Relaxed structures from a DFT study of these cases:
- MoOF4 adsorbed on a full inhibitor layer of acetylacetone (enol) (bound by Hacac + NH2* → C5H7O2* + NH3; 3.4 per nm²) on amorphous Si3N4 with 4.3 NH2 and 4.3 NH per nm²
- the reaction N-H* + MoOF4 → N-MoOF3* + HF at a full inhibitor layer of acetylacetone (enol) (bound by Hacac + NH2* → C5H7O2* + NH3; 3.4 per nm²) on amorphous Si3N4 with 4.3 NH2 and 4.3 NH per nm²
- the reaction [C5H7O2]* + MoOF4 → F* + [C5H7O2]MoOF3 at a full inhibitor layer of acetylacetone (enol) (bound by Hacac + NH2* → C5H7O2* + NH3; 3.4 per nm²) on amorphous Si3N4 with 4.3 NH2 and 4.3 NH per nm²
- MoOF4 adsorbed on a full inhibitor layer of acetylacetone (enol) (bound by Hacac + NH2* → C5H7O2* + NH3; 3.4 per nm²), less one molecule per cell, on amorphous Si3N4 with 4.3 NH2 and 4.3 NH per nm²
- the reaction N-H* + MoOF4 → N-MoOF3* + HF at a full inhibitor layer of acetylacetone (enol) (bound by Hacac + NH2* → C5H7O2* + NH3; 3.4 per nm²), less one molecule per cell, on amorphous Si3N4 with 4.3 NH2 and 4.3 NH per nm²
- the reaction MoOF4 → MoOF3* + F* at a full inhibitor layer of acetylacetone (enol) (bound by Hacac + NH2* → C5H7O2* + NH3; 3.4 per nm²), less one molecule per cell, on amorphous Si3N4 with 4.3 NH2 and 4.3 NH per nm²
- the reaction [C5H7O2]* + MoOF4 → F* + [C5H7O2]MoOF3 at a full inhibitor layer of acetylacetone (enol) (bound by Hacac + NH2* → C5H7O2* + NH3; 3.4 per nm²), less one molecule per cell, on amorphous Si3N4 with 4.3 NH2 and 4.3 NH per nm²

They can include metastable forms and reference structures, such as a clean host or a free molecule. Learned potentials proposed many of the starting structures, and made any amorphous part.

A slab (C15F4H43MoN43O7Si31), relaxed in r2SCAN+rVV10 with the first 39 atoms held:
144
Lattice="10.7284 0 0 0.5929 10.8538 0 0 0 27.5" pbc="T T F"
H 2.188 4.547 6
H 5.754 2.33 6.18
H 10.494 4.261 6.169
H 3.997 7.335 6.398
H 6.981 8.052 6.417
H 3.483 2.948 6.589
H 6.258 10.457 6.727
H 5.228 4.859 6.786
Si 1.007 4.577 6.898
H 1.956 8.568 7.009
H 10.335 1.802 7.178
N 3.734 6.919 7.282
Si 5.192 1.868 7.478
N 3.711 2.662 7.536
N 8.811 6.255 7.483
H 2.967 10.382 7.474
N 5.474 0.144 7.553
H 8.732 0.884 7.605
H 11.187 8.916 7.608
N 0.959 6.191 7.706
Si 7.428 7.49 7.714
N 8.138 0.096 7.828
Si 4.791 5.75 7.882
Si 2.231 7.385 7.867
N 10.335 8.554 8.019
N 1.193 3.546 8.275
Si 10.277 6.88 8.401
N 3.258 10.443 8.433
Si 10.619 2.415 8.501
N 6.178 6.616 8.522
Si 6.697 0.455 8.707
N 6.376 2.136 8.839
Si 2.889 3.427 8.774
Si 9.291 9.658 8.783
Si 8.696 4.95 8.914
N 7.897 8.588 8.904
N 9.094 3.269 8.985
N 3.942 4.813 9.137
N 2.371 7.853 9.543
Si 2.262 0.798 9.61
N 0.541 1.136 9.556
Si 3.488 9.263 9.632
Si 7.502 3.025 9.84
N 9.791 5.969 9.79
N 7.276 4.737 9.896
N 3.069 2.268 10.003
N 4.988 8.64 10.01
Si 6.646 8.918 10.039
Si 6.425 6.197 10.215
N 7.108 10.531 10.345
N 9.655 10.522 10.316
Si 3.932 5.095 10.828
N 3.433 10.569 10.796
Si 10.542 0.254 10.896
Si 1.965 7.077 11.11
N 7.046 7.585 11.09
N 5.012 6.292 11.237
N 2.314 5.345 11.335
N 7.807 2.444 11.453
Si 10.018 5.758 11.455
Si 8.432 10.346 11.511
Si 3.671 2.45 11.617
N 4.654 3.788 11.583
Si 4.709 7.953 11.622
N 0.982 9.674 11.615
N 11.107 7.053 11.748
N 10.511 4.114 11.789
N 3.042 7.99 12.141
N 4.751 1.27 12.239
Si 4.398 10.698 12.239
N 10.518 1.354 12.265
Si 9.448 2.758 12.283
Si 1.415 4.229 12.34
H 5.163 3.987 12.443
Si 10.65 8.573 12.427
N 8.967 8.865 12.358
Si 6.47 1.775 12.549
N 8.721 6.039 12.543
Si 7.921 7.523 12.526
N 2.228 2.718 12.593
N 5.29 9.276 12.602
N 7.403 0.39 12.908
Si 2.159 9.352 12.861
Si 1.297 1.373 13.211
H 8.54 5.337 13.254
N 2.963 10.829 13.294
H 5.221 9.03 13.597
H 7.821 10.66 13.715
N 6.223 2.92 13.793
H 3.546 6.151 13.797
N 9.083 3.181 13.899
O 1.14 4.835 13.925
O 6.99 7.611 13.916
N 0.874 8.798 13.874
H 3.743 4.408 14.034
H 7.025 3.43 14.143
H 9.795 3.711 14.393
H 8.765 2.443 14.512
H 5.556 2.708 14.52
C 3.413 5.333 14.511
H 0.975 8.156 14.649
O 0.878 1.635 14.799
C 1.976 5.213 14.875
H 9.314 8.72 14.895
H 9.562 0.027 14.997
H 3.55 1.742 14.992
O 4.37 8.245 15.02
H 9.268 6.974 15.103
C 7.366 7.924 15.163
H 4.037 5.533 15.379
C 8.826 7.914 15.444
F 7.499 5.184 15.583
C 1.666 1.214 15.828
C 2.996 1.881 15.926
C 9.518 0.144 16.083
H 2.859 2.955 16.076
C 5.019 8.241 16.069
C 6.465 8.22 16.142
C 1.578 5.509 16.156
H 9.492 1.21 16.293
O 10.014 4.879 16.406
F 8.069 2.867 16.525
H 9.044 8.051 16.498
H 9.216 10.516 16.472
C 1.269 0.259 16.689
C 0.601 10.375 16.706
H 3.58 1.479 16.752
H 2.383 5.89 16.769
C 0.334 5.408 16.861
H 6.894 8.365 17.124
H 3.225 8.358 17.247
Mo 7.904 4.557 17.291
O 0.54 9.291 17.282
C 4.297 8.235 17.395
H 2.578 10.798 17.438
O 6.356 4.412 17.889
F 8.2 6.292 17.886
H 4.499 7.291 17.914
H 4.678 9.025 18.046
H 11.071 7.1 18.125
C 0.374 6.01 18.236
F 8.872 3.897 18.728
H 1.319 5.769 18.723
H 10.277 5.69 18.858

A slab (C15F4H43MoN43O7Si31), relaxed in r2SCAN+rVV10 with the first 39 atoms held:
144
Lattice="10.7284 0 0 0.5929 10.8538 0 0 0 27.5" pbc="T T F"
H 2.188 4.547 6
H 5.754 2.33 6.18
H 10.494 4.261 6.169
H 3.997 7.335 6.398
H 6.981 8.052 6.417
H 3.483 2.948 6.589
H 6.258 10.457 6.727
H 5.228 4.859 6.786
Si 1.007 4.577 6.898
H 1.956 8.568 7.009
H 10.335 1.802 7.178
N 3.734 6.919 7.282
Si 5.192 1.868 7.478
N 3.711 2.662 7.536
N 8.811 6.255 7.483
H 2.967 10.382 7.474
N 5.474 0.144 7.553
H 8.732 0.884 7.605
H 11.187 8.916 7.608
N 0.959 6.191 7.706
Si 7.428 7.49 7.714
N 8.138 0.096 7.828
Si 4.791 5.75 7.882
Si 2.231 7.385 7.867
N 10.335 8.554 8.019
N 1.193 3.546 8.275
Si 10.277 6.88 8.401
N 3.258 10.443 8.433
Si 10.619 2.415 8.501
N 6.178 6.616 8.522
Si 6.697 0.455 8.707
N 6.376 2.136 8.839
Si 2.889 3.427 8.774
Si 9.291 9.658 8.783
Si 8.696 4.95 8.914
N 7.897 8.588 8.904
N 9.094 3.269 8.985
N 3.942 4.813 9.137
N 2.371 7.853 9.543
Si 2.263 0.795 9.611
N 0.542 1.134 9.55
Si 3.489 9.26 9.63
Si 7.498 3.025 9.839
N 9.793 5.97 9.791
N 7.276 4.74 9.896
N 3.066 2.267 10.003
N 4.984 8.628 10.003
Si 6.642 8.922 10.039
Si 6.427 6.2 10.217
N 7.107 10.533 10.339
N 9.65 10.527 10.309
Si 3.935 5.093 10.828
N 3.427 10.562 10.801
Si 10.535 0.258 10.886
Si 1.969 7.079 11.109
N 7.036 7.593 11.102
N 5.018 6.286 11.249
N 2.319 5.351 11.325
N 7.799 2.443 11.448
Si 10.031 5.763 11.454
Si 8.432 10.344 11.507
Si 3.67 2.45 11.617
N 4.657 3.785 11.584
Si 4.723 7.95 11.625
N 0.973 9.678 11.607
N 10.52 4.125 11.807
N 0.385 7.06 11.75
N 3.048 8.003 12.138
N 4.745 1.265 12.225
N 10.511 1.364 12.249
Si 4.387 10.705 12.247
Si 9.44 2.769 12.275
N 8.971 8.859 12.34
H 5.158 3.979 12.448
Si 1.43 4.25 12.36
Si 10.646 8.577 12.433
Si 6.464 1.75 12.541
N 8.724 6.034 12.537
Si 7.938 7.521 12.53
N 2.232 2.721 12.596
N 5.273 9.285 12.584
Si 2.147 9.364 12.844
N 7.394 0.372 12.903
Si 1.289 1.385 13.183
H 8.596 5.334 13.258
N 2.946 10.839 13.299
H 5.744 9.275 13.485
H 7.758 10.641 13.703
N 6.195 2.868 13.816
H 3.452 6.357 13.826
N 9.035 3.166 13.888
O 1.23 4.867 13.912
O 7.064 7.74 13.923
N 0.872 8.813 13.874
H 3.963 4.685 14.057
H 7.038 3.272 14.208
H 9.712 3.707 14.428
H 8.764 2.372 14.452
H 5.554 2.55 14.531
H 6.709 5.206 14.506
C 3.463 5.53 14.541
H 0.922 8.166 14.649
O 0.794 1.633 14.761
H 9.566 0.088 14.919
C 2.069 5.156 14.911
C 6.781 7.227 15.119
O 6.229 10.161 15.137
C 7.111 5.799 15.329
H 3.544 1.116 15.377
H 8.197 5.658 15.362
H 4.038 5.819 15.419
H 2.985 2.794 15.469
C 1.491 1.332 15.861
C 2.901 1.81 15.929
C 9.292 0.308 15.954
H 9.15 1.388 16.039
O 10.115 4.516 16.067
C 6.206 7.983 16.093
F 9.55 8.126 16.141
C 5.964 9.408 16.083
C 1.684 5.092 16.212
H 8.97 10.639 16.213
H 6.708 5.435 16.272
C 0.407 4.653 16.741
C 0.947 0.586 16.861
H 2.446 5.339 16.94
C 10.996 10.775 16.87
H 3.248 1.856 16.96
H 5.991 7.465 17.017
H 4.236 9.941 17.185
C 5.323 9.973 17.324
H 5.032 0.157 17.452
H 1.581 0.359 17.709
O 10.839 9.871 17.72
F 0.507 7.277 17.922
Mo 9.56 8.079 18.017
F 8.198 9.359 18.026
C 0.384 4.302 18.208
O 8.601 6.725 18.198
H 5.567 9.4 18.216
H 0.776 3.285 18.322
H 10.088 4.317 18.575
H 1.011 4.969 18.799
F 9.896 8.48 19.789

A slab (C15H43N43O6Si31), relaxed in r2SCAN+rVV10 with the first 39 atoms held:
138
Lattice="10.7284 0 0 0.5929 10.8538 0 0 0 27.5" pbc="T T F"
H 2.188 4.547 6
H 5.754 2.33 6.18
H 10.494 4.261 6.169
H 3.997 7.335 6.398
H 6.981 8.052 6.417
H 3.483 2.948 6.589
H 6.258 10.457 6.727
H 5.228 4.859 6.786
Si 1.007 4.577 6.898
H 1.956 8.568 7.009
H 10.335 1.802 7.178
N 3.734 6.919 7.282
Si 5.192 1.868 7.478
N 3.711 2.662 7.536
N 8.811 6.255 7.483
H 2.967 10.382 7.474
N 5.474 0.144 7.553
H 8.732 0.884 7.605
H 11.187 8.916 7.608
N 0.959 6.191 7.706
Si 7.428 7.49 7.714
N 8.138 0.096 7.828
Si 4.791 5.75 7.882
Si 2.231 7.385 7.867
N 10.335 8.554 8.019
N 1.193 3.546 8.275
Si 10.277 6.88 8.401
N 3.258 10.443 8.433
Si 10.619 2.415 8.501
N 6.178 6.616 8.522
Si 6.697 0.455 8.707
N 6.376 2.136 8.839
Si 2.889 3.427 8.774
Si 9.291 9.658 8.783
Si 8.696 4.95 8.914
N 7.897 8.588 8.904
N 9.094 3.269 8.985
N 3.942 4.813 9.137
N 2.371 7.853 9.543
N 0.547 1.137 9.549
Si 2.266 0.796 9.613
Si 3.491 9.26 9.631
Si 7.498 3.025 9.842
N 9.783 5.975 9.792
N 7.274 4.739 9.893
N 3.067 2.27 10.008
N 4.986 8.625 10.009
Si 6.644 8.92 10.039
Si 6.425 6.197 10.217
N 7.105 10.533 10.337
N 9.651 10.537 10.302
Si 3.935 5.091 10.829
N 3.431 10.561 10.803
Si 10.534 0.266 10.883
Si 1.968 7.076 11.105
N 7.046 7.584 11.096
N 2.314 5.347 11.313
N 5.016 6.287 11.253
N 7.793 2.455 11.457
Si 10.018 5.765 11.451
Si 8.434 10.356 11.501
Si 3.662 2.45 11.628
N 4.645 3.789 11.604
Si 4.715 7.95 11.629
N 0.978 9.684 11.598
N 11.112 7.058 11.742
N 10.504 4.124 11.802
N 3.043 7.996 12.142
N 4.74 1.267 12.238
N 10.499 1.363 12.247
Si 9.428 2.769 12.291
Si 1.42 4.241 12.334
N 8.978 8.874 12.324
Si 4.383 10.706 12.255
Si 10.649 8.58 12.412
H 5.13 3.983 12.479
N 8.707 6.028 12.541
Si 7.95 7.533 12.516
Si 6.463 1.757 12.551
N 2.216 2.72 12.6
N 5.267 9.281 12.596
Si 2.144 9.366 12.841
N 7.395 0.377 12.896
Si 1.271 1.382 13.198
N 2.939 10.84 13.302
H 8.915 5.62 13.449
H 5.759 9.284 13.485
H 7.778 10.651 13.703
N 6.212 2.87 13.829
H 3.625 6.147 13.785
N 9.065 3.104 13.938
O 1.197 4.917 13.857
O 7.137 7.802 13.942
N 0.868 8.798 13.862
H 7.084 3.251 14.191
H 6.254 5.34 14.187
H 9.683 3.767 14.396
H 3.783 4.494 14.381
H 8.99 2.277 14.516
H 5.614 2.525 14.569
C 3.398 5.487 14.628
H 0.967 8.101 14.588
O 0.753 1.627 14.758
C 1.926 5.441 14.827
H 9.616 0.068 14.877
C 6.647 7.24 15.042
C 6.667 5.762 15.105
H 3.443 1.634 15.22
H 7.7 5.416 15.197
O 6.348 10.206 15.16
O 9.788 5.618 15.378
H 3.9 5.869 15.513
C 9.306 0.005 15.918
C 1.446 1.318 15.878
H 2.65 3.067 15.892
C 2.771 1.987 16.01
H 6.104 5.392 15.96
C 1.333 5.916 15.96
H 9.136 10.09 16.03
C 6.173 8.013 16.059
C 6.144 9.459 16.121
H 8.881 0.972 16.207
C 10.635 5.951 16.215
H 1.986 6.306 16.73
C 0.963 0.474 16.814
C 11.053 10.541 16.831
H 5.837 7.48 16.94
H 3.223 1.778 16.976
H 5.214 0.275 17.414
C 5.845 10.045 17.479
C 10.202 6.458 17.56
H 10.344 7.545 17.596
H 1.605 0.282 17.665
H 9.149 6.234 17.718
O 10.955 9.633 17.653
H 4.899 9.659 17.866
H 6.627 9.751 18.185
H 10.808 6.033 18.362

A slab (C15H43N43O6Si31), relaxed in r2SCAN+rVV10 with the first 39 atoms held:
138
Lattice="10.7284 0 0 0.5929 10.8538 0 0 0 27.5" pbc="T T F"
H 2.188 4.547 6
H 5.754 2.33 6.18
H 10.494 4.261 6.169
H 3.997 7.335 6.398
H 6.981 8.052 6.417
H 3.483 2.948 6.589
H 6.258 10.457 6.727
H 5.228 4.859 6.786
Si 1.007 4.577 6.898
H 1.956 8.568 7.009
H 10.335 1.802 7.178
N 3.734 6.919 7.282
Si 5.192 1.868 7.478
N 3.711 2.662 7.536
N 8.811 6.255 7.483
H 2.967 10.382 7.474
N 5.474 0.144 7.553
H 8.732 0.884 7.605
H 11.187 8.916 7.608
N 0.959 6.191 7.706
Si 7.428 7.49 7.714
N 8.138 0.096 7.828
Si 4.791 5.75 7.882
Si 2.231 7.385 7.867
N 10.335 8.554 8.019
N 1.193 3.546 8.275
Si 10.277 6.88 8.401
N 3.258 10.443 8.433
Si 10.619 2.415 8.501
N 6.178 6.616 8.522
Si 6.697 0.455 8.707
N 6.376 2.136 8.839
Si 2.889 3.427 8.774
Si 9.291 9.658 8.783
Si 8.696 4.95 8.914
N 7.897 8.588 8.904
N 9.094 3.269 8.985
N 3.942 4.813 9.137
N 2.371 7.853 9.543
Si 2.257 0.797 9.61
N 0.536 1.132 9.556
Si 3.485 9.263 9.632
Si 7.501 3.026 9.841
N 9.794 5.966 9.79
N 7.275 4.738 9.894
N 3.065 2.266 10.001
N 4.986 8.641 10.011
Si 6.645 8.918 10.039
Si 6.426 6.198 10.215
N 7.106 10.53 10.346
N 9.652 10.51 10.321
Si 3.932 5.097 10.825
N 3.422 10.567 10.799
Si 10.534 0.257 10.901
Si 1.961 7.077 11.109
N 7.053 7.585 11.087
N 5.013 6.294 11.239
N 2.312 5.347 11.315
N 7.802 2.45 11.454
Si 10.022 5.76 11.456
Si 8.427 10.34 11.516
Si 3.666 2.449 11.617
N 4.651 3.787 11.58
Si 4.7 7.954 11.622
N 0.972 9.684 11.639
N 11.102 7.062 11.743
N 10.517 4.123 11.811
N 3.036 7.993 12.141
N 4.747 1.268 12.235
Si 4.39 10.698 12.241
N 10.507 1.363 12.263
Si 9.444 2.77 12.296
H 5.154 3.993 12.44
Si 1.431 4.24 12.35
Si 10.645 8.572 12.442
N 8.957 8.864 12.388
Si 6.464 1.775 12.544
N 8.718 6.034 12.539
Si 7.914 7.516 12.531
N 2.228 2.711 12.592
N 5.29 9.277 12.598
N 7.399 0.393 12.905
Si 2.153 9.349 12.876
Si 1.288 1.374 13.206
H 8.566 5.333 13.256
N 2.959 10.83 13.303
H 5.22 9.031 13.593
H 7.82 10.664 13.713
N 6.214 2.907 13.803
H 3.709 6.076 13.758
N 9.053 3.182 13.913
O 1.242 4.882 13.895
O 6.956 7.565 13.913
N 0.872 8.78 13.892
H 3.845 4.343 14.091
H 7.027 3.391 14.167
H 9.737 3.73 14.438
H 8.772 2.405 14.497
H 5.52 2.702 14.506
C 3.534 5.303 14.509
H 0.995 8.098 14.628
O 0.81 1.622 14.779
H 9.48 0.103 14.911
C 2.091 5.235 14.859
O 4.32 8.264 14.994
H 9.302 8.452 14.984
H 3.475 1.65 15.109
H 9.142 6.709 15.217
C 7.299 7.774 15.192
H 4.144 5.526 15.381
C 8.744 7.68 15.522
C 1.529 1.218 15.856
C 9.328 0.202 15.989
C 2.871 1.852 15.999
O 10.115 4.813 16.027
H 2.749 2.936 16.083
C 1.65 5.52 16.114
C 4.942 8.2 16.057
H 9.245 1.268 16.213
C 6.378 8.042 16.163
H 9.012 10.533 16.288
C 0.305 5.367 16.632
H 8.93 7.823 16.583
C 1.052 0.316 16.737
C 11.094 10.467 16.731
H 2.399 5.881 16.808
H 3.394 1.478 16.878
H 6.788 8.124 17.161
H 3.132 8.453 17.183
C 4.193 8.289 17.365
O 10.967 9.434 17.382
H 1.717 0.018 17.539
H 4.335 7.37 17.942
C 10.805 5.935 18.011
H 10.965 7.018 17.994
H 4.594 9.1 17.979
H 9.793 5.715 18.342
H 0.796 5.519 18.721

A slab (C15F4H43MoN43O7Si31), relaxed in r2SCAN+rVV10 with the first 39 atoms held:
144
Lattice="10.7284 0 0 0.5929 10.8538 0 0 0 27.5" pbc="T T F"
H 2.188 4.547 6
H 5.754 2.33 6.18
H 10.494 4.261 6.169
H 3.997 7.335 6.398
H 6.981 8.052 6.417
H 3.483 2.948 6.589
H 6.258 10.457 6.727
H 5.228 4.859 6.786
Si 1.007 4.577 6.898
H 1.956 8.568 7.009
H 10.335 1.802 7.178
N 3.734 6.919 7.282
Si 5.192 1.868 7.478
N 3.711 2.662 7.536
N 8.811 6.255 7.483
H 2.967 10.382 7.474
N 5.474 0.144 7.553
H 8.732 0.884 7.605
H 11.187 8.916 7.608
N 0.959 6.191 7.706
Si 7.428 7.49 7.714
N 8.138 0.096 7.828
Si 4.791 5.75 7.882
Si 2.231 7.385 7.867
N 10.335 8.554 8.019
N 1.193 3.546 8.275
Si 10.277 6.88 8.401
N 3.258 10.443 8.433
Si 10.619 2.415 8.501
N 6.178 6.616 8.522
Si 6.697 0.455 8.707
N 6.376 2.136 8.839
Si 2.889 3.427 8.774
Si 9.291 9.658 8.783
Si 8.696 4.95 8.914
N 7.897 8.588 8.904
N 9.094 3.269 8.985
N 3.942 4.813 9.137
N 2.371 7.853 9.543
Si 2.257 0.799 9.609
N 0.538 1.137 9.564
Si 3.485 9.26 9.631
Si 7.499 3.032 9.837
N 9.789 5.966 9.788
N 7.271 4.739 9.886
N 3.079 2.269 10.01
N 4.983 8.633 9.997
Si 6.639 8.92 10.036
Si 6.427 6.201 10.213
N 7.096 10.538 10.347
N 9.649 10.507 10.32
Si 3.934 5.093 10.825
N 3.436 10.576 10.791
Si 10.532 0.253 10.911
Si 1.963 7.077 11.106
N 7.044 7.588 11.085
N 5.014 6.289 11.235
N 2.315 5.343 11.311
N 7.794 2.482 11.464
Si 10.017 5.763 11.453
Si 8.427 10.316 11.513
Si 3.625 2.467 11.639
N 4.658 3.781 11.618
Si 4.705 7.954 11.614
N 0.966 9.678 11.646
N 11.102 7.057 11.731
N 10.515 4.131 11.81
N 3.04 8.001 12.127
Si 4.351 10.679 12.249
N 10.497 1.364 12.265
Si 9.46 2.777 12.297
N 4.695 1.296 12.364
Si 1.425 4.259 12.369
Si 10.639 8.559 12.445
N 8.951 8.848 12.387
H 5.042 4.065 12.514
N 8.7 6.029 12.526
Si 7.893 7.512 12.541
Si 6.507 1.773 12.555
N 2.201 2.718 12.607
N 5.297 9.292 12.567
N 7.401 0.376 12.88
Si 2.141 9.335 12.895
Si 1.266 1.377 13.25
H 8.615 5.383 13.3
N 2.927 10.83 13.302
H 3.665 6.167 13.57
H 5.262 9.055 13.568
H 7.868 10.713 13.741
H 4.342 1.533 13.802
N 9.083 3.167 13.936
O 1.247 4.928 13.886
O 6.9 7.55 13.886
N 0.868 8.743 13.885
N 6.407 2.742 13.997
H 7.338 3.24 14.044
H 3.861 4.504 14.18
H 9.717 3.815 14.414
C 3.521 5.514 14.429
H 9.019 2.363 14.553
H 9.553 0.059 14.695
H 0.974 8.097 14.657
O 0.712 1.667 14.767
F 4.12 1.67 14.792
C 2.087 5.437 14.796
H 9.334 7.753 14.93
O 4.287 8.434 14.927
C 7.207 7.708 15.192
H 4.123 5.876 15.254
F 6.396 0.471 15.455
H 8.686 6.226 15.52
C 8.579 7.312 15.586
C 9.912 10.674 15.731
H 2.607 3.045 15.808
H 9.147 9.904 15.766
Mo 6.023 2.293 15.86
C 1.22 1.424 16.009
O 10.214 4.812 15.997
C 1.632 5.815 16.018
C 4.91 8.473 15.993
C 6.313 8.133 16.123
H 8.936 0.726 16.209
F 5.001 3.803 16.25
O 7.474 2.753 16.536
C 11.137 10.217 16.478
C 2.067 2.504 16.576
C 0.339 5.484 16.581
H 8.814 7.612 16.604
C 0.879 0.333 16.72
H 2.355 6.278 16.677
O 11.179 9.108 17.003
H 1.408 3.214 17.081
H 6.717 8.209 17.124
H 3.133 8.9 17.104
F 5.068 1.461 17.257
H 2.774 2.111 17.303
C 4.211 8.894 17.254
H 4.544 9.909 17.501
H 1.412 0.186 17.651
C 10.832 5.954 17.992
H 10.897 7.045 18.027
H 4.48 8.252 18.095
H 9.861 5.613 18.342
H 0.887 5.569 18.65

A slab (C15F3H42MoN43O7Si31), relaxed in r2SCAN+rVV10 with the first 39 atoms held:
142
Lattice="10.7284 0 0 0.5929 10.8538 0 0 0 27.5" pbc="T T F"
H 2.188 4.547 6
H 5.754 2.33 6.18
H 10.494 4.261 6.169
H 3.997 7.335 6.398
H 6.981 8.052 6.417
H 3.483 2.948 6.589
H 6.258 10.457 6.727
H 5.228 4.859 6.786
Si 1.007 4.577 6.898
H 1.956 8.568 7.009
H 10.335 1.802 7.178
N 3.734 6.919 7.282
Si 5.192 1.868 7.478
N 3.711 2.662 7.536
N 8.811 6.255 7.483
H 2.967 10.382 7.474
N 5.474 0.144 7.553
H 8.732 0.884 7.605
H 11.187 8.916 7.608
N 0.959 6.191 7.706
Si 7.428 7.49 7.714
N 8.138 0.096 7.828
Si 4.791 5.75 7.882
Si 2.231 7.385 7.867
N 10.335 8.554 8.019
N 1.193 3.546 8.275
Si 10.277 6.88 8.401
N 3.258 10.443 8.433
Si 10.619 2.415 8.501
N 6.178 6.616 8.522
Si 6.697 0.455 8.707
N 6.376 2.136 8.839
Si 2.889 3.427 8.774
Si 9.291 9.658 8.783
Si 8.696 4.95 8.914
N 7.897 8.588 8.904
N 9.094 3.269 8.985
N 3.942 4.813 9.137
N 2.371 7.853 9.543
N 0.54 1.126 9.545
Si 2.265 0.8 9.61
Si 3.49 9.264 9.634
Si 7.492 3.034 9.83
N 9.782 5.972 9.795
N 7.271 4.74 9.887
N 3.066 2.277 10.011
N 4.99 8.639 10.009
Si 6.65 8.915 10.046
Si 6.425 6.202 10.215
N 7.111 10.531 10.345
N 9.651 10.5 10.323
Si 3.932 5.102 10.826
N 3.424 10.572 10.797
Si 10.542 0.235 10.885
Si 1.958 7.083 11.108
N 7.076 7.573 11.082
N 5.011 6.301 11.233
N 2.306 5.348 11.3
N 7.804 2.48 11.455
Si 10.008 5.78 11.46
Si 8.423 10.342 11.526
Si 3.662 2.458 11.633
N 4.65 3.802 11.621
Si 4.693 7.959 11.624
N 11.098 7.068 11.746
N 0.972 9.684 11.661
N 10.503 4.131 11.802
N 3.033 7.996 12.136
N 4.749 1.275 12.216
N 10.507 1.371 12.218
Si 9.461 2.752 12.171
Si 4.39 10.707 12.241
Si 1.431 4.244 12.339
N 8.948 8.875 12.411
H 5.071 4.063 12.508
Si 10.638 8.575 12.461
Si 6.445 1.788 12.58
N 2.212 2.711 12.599
N 8.703 6.035 12.564
Si 7.892 7.527 12.554
N 5.299 9.29 12.573
N 7.395 0.411 12.904
Si 2.158 9.339 12.903
Si 1.281 1.362 13.202
N 2.957 10.836 13.303
H 8.846 5.602 13.47
H 5.237 9.052 13.569
H 3.654 6.101 13.73
H 7.837 10.703 13.732
N 6.29 2.827 13.922
N 9.104 3.015 13.931
O 1.215 4.9 13.855
O 6.893 7.581 13.891
N 0.873 8.767 13.903
H 8.102 3.25 14.058
H 3.813 4.397 14.201
H 9.675 3.726 14.439
H 9.239 2.148 14.455
C 3.474 5.384 14.533
O 0.631 1.551 14.713
H 0.986 8.105 14.661
H 9.987 10.8 14.741
C 2.029 5.294 14.837
O 4.187 8.351 14.874
H 9.294 7.903 14.952
C 7.162 7.838 15.184
H 3.217 1.765 15.337
H 4.054 5.673 15.402
F 6.399 4.999 15.538
C 8.534 7.513 15.634
Mo 6.158 3.111 15.695
O 10.019 4.828 15.734
H 8.625 6.424 15.663
C 9.707 10.806 15.796
C 1.248 1.22 15.893
C 4.805 8.456 15.94
F 5.437 1.38 16.041
H 8.844 10.161 15.951
H 8.846 0.97 16.089
C 2.503 1.955 16.143
C 1.517 5.567 16.065
C 6.234 8.277 16.077
H 2.308 3.03 16.165
O 7.669 2.803 16.386
C 10.876 5.344 16.464
H 8.751 7.907 16.623
C 10.863 10.328 16.628
C 0.742 0.302 16.736
F 4.696 3.666 16.782
H 2.211 5.92 16.817
H 2.99 8.772 17.033
H 2.975 1.667 17.078
H 6.621 8.42 17.078
C 4.064 8.775 17.209
O 10.793 9.286 17.272
H 1.341 0.088 17.612
H 4.372 9.766 17.557
C 10.513 5.776 17.856
H 10.638 6.86 17.945
H 4.323 8.067 18
H 9.487 5.494 18.081
H 0.463 5.318 18.58
